Relaxed surfaces of MnNiSi (Pnma)

Miller indices refer to the conventional cell with roughly a = 5.9 Å, b = 3.6 Å, c = 6.9 Å. A slab's termination, or an adsorbate's site, needn't be the most stable one. Unless it was free, the lattice is the bulk crystal's, which may come from another functional.

A (110) slab (16 Mn, 16 Ni and 16 Si atoms, net moment 54 μB), relaxed in r2SCAN:
48
Lattice="6.9055 0 0 0 6.8516 0 0 0 26.4986" pbc="T T F"
Si 3.415 5.976 7.101
Ni 4.024 3.923 7.595
Mn 4.61 1.148 7.931
Mn 1.509 4.67 8.093
Ni 2.081 0.387 8.384
Si 6.034 4.312 8.444
Si 2.638 2.536 8.589
Ni 6.651 6.432 8.989
Mn 0.309 2.222 9.319
Mn 4.095 5.644 9.567
Ni 4.68 3.001 9.823
Si 1.664 6.006 10.175
Si 5.302 0.859 10.262
Ni 2.296 3.837 10.5
Mn 2.887 1.218 10.843
Mn 6.598 4.612 11.001
Ni 0.3 0.417 11.435
Si 4.22 4.267 11.675
Si 0.914 2.559 11.763
Ni 4.83 6.423 12.06
Mn 5.43 2.24 12.399
Mn 2.255 5.667 12.559
Ni 2.83 3.011 12.931
Si 6.755 5.966 13.223
Si 3.443 0.886 13.275
Ni 0.462 3.84 13.568
Mn 1.037 1.185 13.939
Mn 4.767 4.612 14.099
Ni 5.367 0.429 14.439
Si 2.378 4.293 14.735
Si 5.977 2.584 14.823
Ni 2.992 6.435 15.064
Mn 3.6 2.24 15.497
Mn 0.405 5.633 15.656
Ni 0.996 3.015 15.999
Si 4.895 5.993 16.237
Si 1.628 0.846 16.323
Ni 5.518 3.851 16.676
Mn 6.103 1.208 16.932
Mn 2.983 4.63 17.179
Ni 3.547 0.42 17.51
Si 0.654 4.316 17.909
Si 4.164 2.539 18.055
Ni 1.211 6.465 18.114
Mn 1.783 2.182 18.405
Mn 5.588 5.704 18.568
Ni 6.173 2.929 18.904
Si 6.782 0.875 19.397
